Relaxed structures from a DFT study of SiH3(NMe2) adsorbed on fluorinated bixbyite In2O3(111), with 3.4 bridging F per nm²

They can include metastable forms and reference structures, such as a clean host or a free molecule. Learned potentials proposed many of the starting structures, and made any amorphous part.

A slab (C2F12H9In48NO66Si), relaxed in r2SCAN+rVV10 with the first 43 atoms held:
139
Lattice="14.3236 0 0 -7.1618 12.4046 0 0 0 30" pbc="T T F"
F 4.151 0.143 5.001
F 12.12 3.526 5
F 5.206 8.733 5
F -0.077 6.39 5.285
F 1.662 9.144 5.285
F -1.592 9.274 5.285
O 3.451 6.006 5.653
O -3.689 6.41 5.653
O 0.231 12.391 5.653
O 8.844 3.03 5.839
O 5.36 3.228 5.839
O 7.274 6.145 5.839
O 10.521 0.148 5.889
O 2.026 3.216 5.889
O 8.93 9.039 5.889
In -1.907 5.341 6.19
In 3.485 8.084 6.189
In -1.586 11.382 6.19
In 3.672 1.929 6.34
In 7.034 1.99 6.258
In 10.812 2.217 6.339
In 9.079 5.097 6.258
In 5.365 5.315 6.258
In 6.994 8.256 6.339
In -0.003 8.269 6.433
In 1.715 5.209 6.535
In -3.512 8.311 6.535
In 1.789 11.287 6.535
In 0.351 2.24 6.654
In -5.401 10.977 6.654
In 5.042 11.591 6.654
O 1.878 0.639 6.799
O 12.827 1.309 6.797
O 6.772 10.455 6.797
O -0.246 4.362 7.107
O 3.502 10.012 7.106
O -3.265 10.432 7.107
O 5.278 0.785 7.202
O 11.001 4.179 7.202
O 5.2 7.438 7.201
O -1.668 7.31 7.318
O 1.661 7.307 7.317
O -0.001 10.191 7.318
O 7.321 2.246 8.332
O 5.445 4.944 8.329
O 8.715 5.189 8.332
O 3.471 2.353 8.531
O 7.452 8.206 8.526
O 10.55 1.835 8.551
O 1.93 4.881 8.707
O -3.907 8.291 8.712
O 1.965 11.647 8.719
O 0.292 2.023 8.83
O -5.55 11.127 8.831
O 5.269 11.651 8.828
In 2.054 0.862 9.133
In 6.888 10.177 9.141
In 5.394 1.317 9.188
In 12.543 1.347 9.154
In 10.489 4.032 9.206
In 5.566 7.062 9.206
In -0.003 4.144 9.304
In -3.558 10.328 9.337
In 3.578 10.334 9.306
In 7.156 4.122 9.369
In 8.902 6.973 9.45
In 8.764 1.194 9.506
In 3.814 4.231 9.464
In 1.776 6.936 9.473
In -2.062 7.413 9.486
In 0.261 10.485 9.48
O -0.294 6.252 9.777
O 1.886 9.034 9.797
O -1.599 9.544 9.845
O -1.924 3.392 9.926
O 5.196 9.035 9.919
O -3.274 12.382 9.918
O 6.862 0.08 10.065
O 10.832 5.914 10.106
O 3.753 6.434 10.12
O 5.583 3.049 10.388
O 8.885 3.282 10.392
O 6.993 6.019 10.377
O 1.649 0.986 11.276
O 12.657 0.958 11.304
O 7.193 10.477 11.273
O 0.25 3.945 11.508
O 3.315 4.106 11.469
O 9.021 7.466 11.452
O -3.873 10.202 11.547
O 3.656 10.675 11.468
O 9.069 0.782 11.581
O 1.47 7.012 11.836
O -1.907 7.596 11.773
O 0.385 10.304 11.82
In -0.361 6.044 11.958
In 2.121 9.146 11.984
In -1.704 3.07 12.091
In 5.372 9.414 12.089
In -1.744 9.661 12.123
In -7.152 12.401 12.149
In -3.716 12.371 12.071
In 7.168 0.11 12.196
In 3.484 6.085 12.315
In 10.637 6.313 12.284
In 1.88 2.948 12.446
In 8.741 9.291 12.41
In 10.894 0.177 12.471
In 8.951 2.955 12.48
In 5.194 3.206 12.463
In 7.271 6.289 12.454
O 3.799 8.149 12.737
O -1.842 11.709 12.692
O -2.017 5.056 12.768
O 7.014 2.165 12.882
O 8.947 5.049 12.874
O 5.443 5.268 12.883
O 3.633 1.867 13.015
O 10.89 2.282 12.974
O 6.929 8.313 13.001
F 0.056 1.895 13.32
F -5.541 11.437 13.322
F 5.59 11.458 13.306
F 2.149 4.786 13.641
F -4.161 8.089 13.65
F 2.608 11.705 13.94
H 1.451 9.373 14.181
H -0.18 7.458 14.327
H 0.205 11.593 14.433
N -1.15 9.338 14.467
H -1.947 7.382 14.573
C -1.034 7.912 14.841
Si 0.385 10.185 14.826
H -3.18 9.448 15.045
H -2.329 11.014 14.992
C -2.244 9.963 15.264
H -0.869 7.797 15.919
H -2.038 9.874 16.337
H 0.613 10.111 16.29

A slab (C2F12H9In48NO66Si), relaxed in r2SCAN+rVV10 with the first 43 atoms held:
139
Lattice="14.3236 0 0 -7.1618 12.4046 0 0 0 30" pbc="T T F"
F 4.151 0.143 5.001
F 12.12 3.526 5
F 5.206 8.733 5
F -0.077 6.39 5.285
F 1.662 9.144 5.285
F -1.592 9.274 5.285
O 3.451 6.006 5.653
O -3.689 6.41 5.653
O 0.231 12.391 5.653
O 8.844 3.03 5.839
O 5.36 3.228 5.839
O 7.274 6.145 5.839
O 10.521 0.148 5.889
O 2.026 3.216 5.889
O 8.93 9.039 5.889
In -1.907 5.341 6.19
In 3.485 8.084 6.189
In -1.586 11.382 6.19
In 3.672 1.929 6.34
In 7.034 1.99 6.258
In 10.812 2.217 6.339
In 9.079 5.097 6.258
In 5.365 5.315 6.258
In 6.994 8.256 6.339
In -0.003 8.269 6.433
In 1.715 5.209 6.535
In -3.512 8.311 6.535
In 1.789 11.287 6.535
In 0.351 2.24 6.654
In -5.401 10.977 6.654
In 5.042 11.591 6.654
O 1.878 0.639 6.799
O 12.827 1.309 6.797
O 6.772 10.455 6.797
O -0.246 4.362 7.107
O 3.502 10.012 7.106
O -3.265 10.432 7.107
O 5.278 0.785 7.202
O 11.001 4.179 7.202
O 5.2 7.438 7.201
O -1.668 7.31 7.318
O 1.661 7.307 7.317
O -0.001 10.191 7.318
O 5.468 4.936 8.333
O 8.713 5.151 8.347
O 7.331 2.208 8.371
O 3.487 2.349 8.525
O 7.463 8.192 8.52
O 10.524 1.829 8.586
O 1.932 4.899 8.701
O -3.916 8.272 8.695
O 1.952 11.663 8.734
O 0.301 2.037 8.817
O -5.567 11.136 8.819
O 5.271 11.643 8.804
In 2.062 0.873 9.121
In 12.547 1.348 9.124
In 6.883 10.168 9.128
In 5.438 1.278 9.222
In 10.483 4.013 9.217
In 5.583 7.039 9.202
In 0.003 4.157 9.293
In -3.595 10.325 9.285
In 3.581 10.316 9.268
In 7.166 4.092 9.413
In 3.813 4.231 9.438
In 1.78 6.965 9.486
In 8.904 6.953 9.457
In -2.068 7.383 9.458
In 0.256 10.493 9.483
In 8.746 1.179 9.621
O -0.286 6.266 9.791
O 1.885 9.063 9.827
O -1.622 9.531 9.768
O -1.913 3.397 9.907
O 5.207 9.01 9.893
O -3.26 12.372 9.896
O 10.833 5.912 10.109
O 3.755 6.445 10.11
O 6.885 0.048 10.231
O 5.566 3.04 10.402
O 7.009 6.003 10.389
O 8.911 3.269 10.484
O 12.695 0.935 11.232
O 1.645 0.971 11.247
O 7.178 10.465 11.27
O 3.26 4.137 11.436
O 9.03 7.489 11.449
O 3.736 10.703 11.363
O 0.262 3.953 11.49
O -3.935 10.225 11.455
O 9.011 0.821 11.747
O -1.896 7.61 11.792
O 0.283 10.138 11.848
O 1.48 7.04 11.853
In -1.863 9.66 11.947
In -0.336 6.056 11.977
In -3.708 12.364 12.042
In -1.645 3.06 12.06
In 2.146 9.245 12.054
In 5.39 9.392 12.051
In -7.152 12.39 12.122
In 3.448 6.143 12.305
In -3.664 6.364 12.302
In 10.916 0.14 12.376
In 1.854 2.934 12.429
In 5.039 3.315 12.437
In 8.735 9.301 12.419
In 7.277 6.292 12.463
In 0.162 12.195 12.489
In 9.111 3.02 12.602
O -2.006 5.056 12.73
O 3.796 8.208 12.748
O -1.869 11.594 12.721
O 9.002 5.132 12.91
O 5.385 5.363 12.861
O 3.595 1.852 12.972
O 11.041 2.184 12.976
O 6.945 2.606 12.983
O 6.931 8.314 13.009
F 0.059 1.881 13.298
F -5.551 11.431 13.302
F 5.526 11.508 13.306
F 2.292 11.111 13.432
F 2.15 4.76 13.63
F -4.065 8.249 13.593
H 8.726 2.406 14.377
Si 7.027 2.24 14.624
N 7.274 0.444 14.797
H 5.511 2.302 14.793
H 5.193 0.039 14.966
H 9.367 0.567 15.155
H -0.907 11.111 15.456
C -1.042 12.194 15.47
C 8.482 0.116 15.595
H 1.457 11.443 15.641
H 7.361 3.029 15.848
H 6.068 0.118 16.514
H 8.361 0.509 16.61

A slab (C2F12H9In48NO66Si), relaxed in r2SCAN+rVV10 with the first 43 atoms held:
139
Lattice="14.3236 0 0 -7.1618 12.4046 0 0 0 30" pbc="T T F"
F 4.151 0.143 5.001
F 12.12 3.526 5
F 5.206 8.733 5
F -0.077 6.39 5.285
F 1.662 9.144 5.285
F -1.592 9.274 5.285
O 3.451 6.006 5.653
O -3.689 6.41 5.653
O 0.231 12.391 5.653
O 8.844 3.03 5.839
O 5.36 3.228 5.839
O 7.274 6.145 5.839
O 10.521 0.148 5.889
O 2.026 3.216 5.889
O 8.93 9.039 5.889
In -1.907 5.341 6.19
In 3.485 8.084 6.189
In -1.586 11.382 6.19
In 3.672 1.929 6.34
In 7.034 1.99 6.258
In 10.812 2.217 6.339
In 9.079 5.097 6.258
In 5.365 5.315 6.258
In 6.994 8.256 6.339
In -0.003 8.269 6.433
In 1.715 5.209 6.535
In -3.512 8.311 6.535
In 1.789 11.287 6.535
In 0.351 2.24 6.654
In -5.401 10.977 6.654
In 5.042 11.591 6.654
O 1.878 0.639 6.799
O 12.827 1.309 6.797
O 6.772 10.455 6.797
O -0.246 4.362 7.107
O 3.502 10.012 7.106
O -3.265 10.432 7.107
O 5.278 0.785 7.202
O 11.001 4.179 7.202
O 5.2 7.438 7.201
O -1.668 7.31 7.318
O 1.661 7.307 7.317
O -0.001 10.191 7.318
O 7.286 2.25 8.34
O 5.419 4.936 8.337
O 8.697 5.195 8.318
O 10.536 1.838 8.529
O 7.455 8.221 8.52
O 3.474 2.348 8.558
O 1.933 4.875 8.732
O -3.899 8.292 8.704
O 1.962 11.647 8.705
O 0.297 2.025 8.833
O -5.556 11.13 8.827
O 5.262 11.651 8.825
In 2.058 0.857 9.133
In 12.536 1.35 9.132
In 6.882 10.185 9.133
In 5.407 1.294 9.211
In 10.476 4.041 9.2
In 5.584 7.069 9.191
In -0.011 4.152 9.332
In -3.571 10.323 9.306
In 3.572 10.338 9.303
In 7.135 4.139 9.369
In 8.907 6.98 9.434
In 8.742 1.204 9.463
In 3.8 4.217 9.534
In 1.764 6.915 9.503
In -2.043 7.38 9.484
In 0.273 10.487 9.47
O 1.898 9.023 9.784
O -1.596 9.525 9.791
O -1.938 3.38 9.893
O -0.292 6.241 9.854
O 5.191 9.046 9.916
O -3.262 12.363 9.924
O 6.863 0.046 10.128
O 10.817 5.937 10.072
O 3.789 6.422 10.108
O 5.542 3.061 10.4
O 8.865 3.329 10.38
O 7.006 6.044 10.364
O 1.659 0.932 11.274
O 12.642 0.945 11.28
O 7.186 10.483 11.273
O 9.031 7.488 11.44
O 9.102 0.855 11.466
O 0.235 3.899 11.531
O -3.876 10.203 11.512
O 3.623 10.69 11.481
O 3.268 4.162 11.614
O 1.56 6.962 11.824
O -1.878 7.611 11.827
O 0.384 10.204 11.825
In -1.744 3.031 12.049
In 2.125 9.092 11.97
In -1.752 9.667 11.975
In -0.339 6.022 12.128
In 5.403 9.455 12.077
In -3.649 12.321 12.086
In 7.15 12.389 12.15
In 7.323 0.002 12.322
In 3.68 6.178 12.257
In 10.629 6.333 12.263
In 10.82 0.177 12.431
In 1.855 2.826 12.389
In 7.329 6.302 12.442
In 8.761 9.296 12.444
In 8.952 2.954 12.461
In 5.238 3.166 12.487
O -2.135 4.994 12.599
O 3.858 8.224 12.726
O 5.553 5.231 12.841
O -1.772 11.6 12.762
O 7.043 2.108 12.884
O 8.968 5.045 12.873
O 3.663 1.821 12.972
O 10.877 2.227 13.02
O 6.945 8.32 13
F 0.053 1.807 13.333
F -5.551 11.404 13.316
F 5.503 11.48 13.31
F -4.132 8.124 13.639
F 1.943 11.894 13.634
F 1.545 4.244 14.092
H 3.147 5.707 14.085
H 0.073 8.269 14.257
N -0.015 6.154 14.442
H -1.544 7.604 14.607
Si 1.769 5.899 14.8
C -0.475 7.509 14.818
H -0.586 4.16 14.915
H 2.04 7.378 14.866
H -1.901 5.337 14.98
C -0.847 5.176 15.196
H -0.315 7.707 15.883
H 1.95 5.413 16.186
H -0.673 5.299 16.27

A slab (C2F12H9In48NO66Si), relaxed in r2SCAN+rVV10 with the first 43 atoms held:
139
Lattice="14.3236 0 0 -7.1618 12.4046 0 0 0 30" pbc="T T F"
F 4.151 0.143 5.001
F 12.12 3.526 5
F 5.206 8.733 5
F -0.077 6.39 5.285
F 1.662 9.144 5.285
F -1.592 9.274 5.285
O 3.451 6.006 5.653
O -3.689 6.41 5.653
O 0.231 12.391 5.653
O 8.844 3.03 5.839
O 5.36 3.228 5.839
O 7.274 6.145 5.839
O 10.521 0.148 5.889
O 2.026 3.216 5.889
O 8.93 9.039 5.889
In -1.907 5.341 6.19
In 3.485 8.084 6.189
In -1.586 11.382 6.19
In 3.672 1.929 6.34
In 7.034 1.99 6.258
In 10.812 2.217 6.339
In 9.079 5.097 6.258
In 5.365 5.315 6.258
In 6.994 8.256 6.339
In -0.003 8.269 6.433
In 1.715 5.209 6.535
In -3.512 8.311 6.535
In 1.789 11.287 6.535
In 0.351 2.24 6.654
In -5.401 10.977 6.654
In 5.042 11.591 6.654
O 1.878 0.639 6.799
O 12.827 1.309 6.797
O 6.772 10.455 6.797
O -0.246 4.362 7.107
O 3.502 10.012 7.106
O -3.265 10.432 7.107
O 5.278 0.785 7.202
O 11.001 4.179 7.202
O 5.2 7.438 7.201
O -1.668 7.31 7.318
O 1.661 7.307 7.317
O -0.001 10.191 7.318
O 7.315 2.252 8.323
O 5.459 4.942 8.324
O 8.721 5.214 8.328
O 10.557 1.847 8.531
O 3.477 2.338 8.531
O 7.447 8.22 8.536
O 1.933 4.881 8.706
O -3.912 8.291 8.707
O 1.976 11.636 8.712
O 0.294 2.021 8.833
O -5.564 11.136 8.834
O 5.247 11.645 8.841
In 2.058 0.866 9.149
In 12.54 1.35 9.147
In 6.874 10.189 9.147
In 5.418 1.288 9.203
In 10.498 4.053 9.207
In 5.572 7.064 9.202
In 0.005 4.141 9.305
In -3.579 10.334 9.309
In 3.556 10.319 9.345
In 8.759 1.203 9.447
In 7.164 4.135 9.367
In 3.824 4.215 9.445
In 1.789 6.94 9.482
In 8.9 6.984 9.464
In -2.062 7.403 9.469
In 0.287 10.478 9.49
O -0.295 6.252 9.777
O -1.604 9.54 9.786
O -1.922 3.397 9.928
O 1.893 9.024 9.858
O 5.183 9.04 9.924
O -3.265 12.375 9.925
O 6.878 0.054 10.107
O 10.843 5.933 10.125
O 3.771 6.408 10.099
O 5.602 3.039 10.374
O 8.889 3.332 10.376
O 6.997 6.035 10.382
O 1.66 0.963 11.297
O 12.662 0.96 11.289
O 7.162 10.476 11.299
O 9.136 0.847 11.443
O 3.332 4.062 11.447
O 0.259 3.929 11.512
O 9.029 7.478 11.467
O -3.889 10.216 11.514
O 3.622 10.635 11.58
O 1.501 6.946 11.821
O -1.874 7.629 11.802
O 0.369 10.256 11.821
In -0.353 6.035 11.947
In -1.763 9.7 11.973
In -1.698 3.066 12.091
In 5.374 9.378 12.081
In -3.67 12.355 12.09
In 2.078 9.068 12.151
In 7.16 12.401 12.168
In 7.321 0.035 12.283
In 3.531 6.024 12.272
In 10.653 6.347 12.314
In 10.86 0.194 12.417
In 1.899 2.918 12.438
In 8.748 9.297 12.442
In 8.97 2.957 12.451
In 5.243 3.153 12.452
In 7.288 6.279 12.46
O 3.859 8.063 12.716
O -1.791 11.651 12.738
O -2.01 5.062 12.757
O 7.063 2.118 12.872
O 8.973 5.052 12.879
O 5.481 5.215 12.874
O 3.667 1.843 13.012
O 10.903 2.266 12.996
O 6.936 8.304 13.024
F 0.06 1.887 13.328
F -5.559 11.41 13.332
F 5.512 11.549 13.353
F -4.121 8.146 13.643
F 2.208 4.718 13.653
F 1.976 12.048 13.668
H -1.025 9.008 14.188
H 0.731 6.988 14.449
N 1.57 8.947 14.561
H 2.482 7.045 14.68
H 0.03 11.139 14.829
C 1.541 7.517 14.952
H 3.629 9.111 14.969
Si 0.019 9.683 15.017
H 2.728 10.651 15.052
C 2.701 9.59 15.286
H 1.405 7.412 16.034
H -0.254 9.334 16.434
H 2.589 9.452 16.368

A slab (C2F12H9In48NO66Si), relaxed in r2SCAN+rVV10 with the first 43 atoms held:
139
Lattice="14.3236 0 0 -7.1618 12.4046 0 0 0 30" pbc="T T F"
F 4.151 0.143 5.001
F 12.12 3.526 5
F 5.206 8.733 5
F -0.077 6.39 5.285
F 1.662 9.144 5.285
F -1.592 9.274 5.285
O 3.451 6.006 5.653
O -3.689 6.41 5.653
O 0.231 12.391 5.653
O 8.844 3.03 5.839
O 5.36 3.228 5.839
O 7.274 6.145 5.839
O 10.521 0.148 5.889
O 2.026 3.216 5.889
O 8.93 9.039 5.889
In -1.907 5.341 6.19
In 3.485 8.084 6.189
In -1.586 11.382 6.19
In 3.672 1.929 6.34
In 7.034 1.99 6.258
In 10.812 2.217 6.339
In 9.079 5.097 6.258
In 5.365 5.315 6.258
In 6.994 8.256 6.339
In -0.003 8.269 6.433
In 1.715 5.209 6.535
In -3.512 8.311 6.535
In 1.789 11.287 6.535
In 0.351 2.24 6.654
In -5.401 10.977 6.654
In 5.042 11.591 6.654
O 1.878 0.639 6.799
O 12.827 1.309 6.797
O 6.772 10.455 6.797
O -0.246 4.362 7.107
O 3.502 10.012 7.106
O -3.265 10.432 7.107
O 5.278 0.785 7.202
O 11.001 4.179 7.202
O 5.2 7.438 7.201
O -1.668 7.31 7.318
O 1.661 7.307 7.317
O -0.001 10.191 7.318
O 7.282 2.258 8.356
O 5.459 4.964 8.365
O 8.75 5.255 8.368
O 10.526 1.849 8.532
O 3.483 2.353 8.582
O 7.481 8.217 8.589
O 1.931 4.896 8.742
O 1.951 11.646 8.71
O 0.285 2.011 8.827
O -3.889 8.262 8.754
O -5.55 11.121 8.844
O 5.237 11.651 8.826
In 2.051 0.861 9.14
In 12.526 1.351 9.112
In 6.854 10.201 9.093
In 5.41 1.306 9.216
In 10.473 4.047 9.197
In 5.617 7.084 9.194
In -0.024 4.148 9.283
In -3.569 10.322 9.293
In 3.557 10.335 9.301
In 7.162 4.161 9.38
In -2.03 7.31 9.412
In 0.265 10.482 9.45
In 8.741 1.2 9.453
In 3.81 4.229 9.534
In 1.773 6.936 9.484
In 8.935 7.003 9.595
O 1.864 9.036 9.831
O -1.957 3.396 9.897
O 5.17 9.049 9.936
O -1.591 9.415 9.876
O -3.252 12.354 9.946
O -0.296 6.255 9.99
O 3.808 6.446 10.097
O 6.839 0.013 10.155
O 10.861 5.937 10.23
O 5.563 3.083 10.428
O 8.872 3.344 10.393
O 7.075 6.096 10.441
O 7.117 10.545 11.233
O 1.666 0.942 11.312
O 12.607 0.934 11.272
O 0.286 3.731 11.379
O 9.095 0.86 11.468
O 3.582 10.695 11.509
O 3.297 4.201 11.632
O -3.886 10.239 11.565
O 1.635 6.963 11.84
O 9.214 7.479 11.765
In -1.751 9.9 11.939
O 0.356 10.232 11.925
In -1.71 2.987 12.029
In 2.101 9.115 12.013
In 3.488 0.007 12.103
In 5.334 9.479 12.084
In 14.286 0.034 12.164
In 0.061 5.694 12.22
In 3.691 6.211 12.23
In 8.619 9.424 12.264
In 7.322 0.046 12.359
In 10.656 6.022 12.404
F -2.092 7.875 12.405
In 10.816 0.197 12.452
In 1.877 2.867 12.453
In 8.917 2.894 12.453
In 5.231 3.199 12.512
In 7.302 6.314 12.522
O -1.864 4.989 12.676
O 3.823 8.226 12.823
O -1.807 11.746 12.837
O 7.017 2.119 12.93
O 8.888 4.96 12.93
O 5.503 5.282 12.942
O 10.879 2.279 13.021
O 6.923 8.364 12.97
O 3.647 1.883 13.059
F 5.485 11.5 13.33
F -0.01 1.853 13.35
F -5.643 11.385 13.351
H -1.075 7.543 13.626
F 1.321 4.587 13.667
F 1.951 11.982 13.687
O -0.545 6.941 14.191
H -3.2 8.497 14.689
N -3.28 6.379 14.788
H 9.496 7.812 14.879
H 10.562 4.347 15.164
Si -1.56 6.118 15.223
C -3.779 7.712 15.181
H -1.241 4.689 15.292
H 9.214 5.469 15.347
C 10.279 5.336 15.527
H -3.725 7.867 16.263
H 10.469 5.403 16.606
H -1.426 6.751 16.56
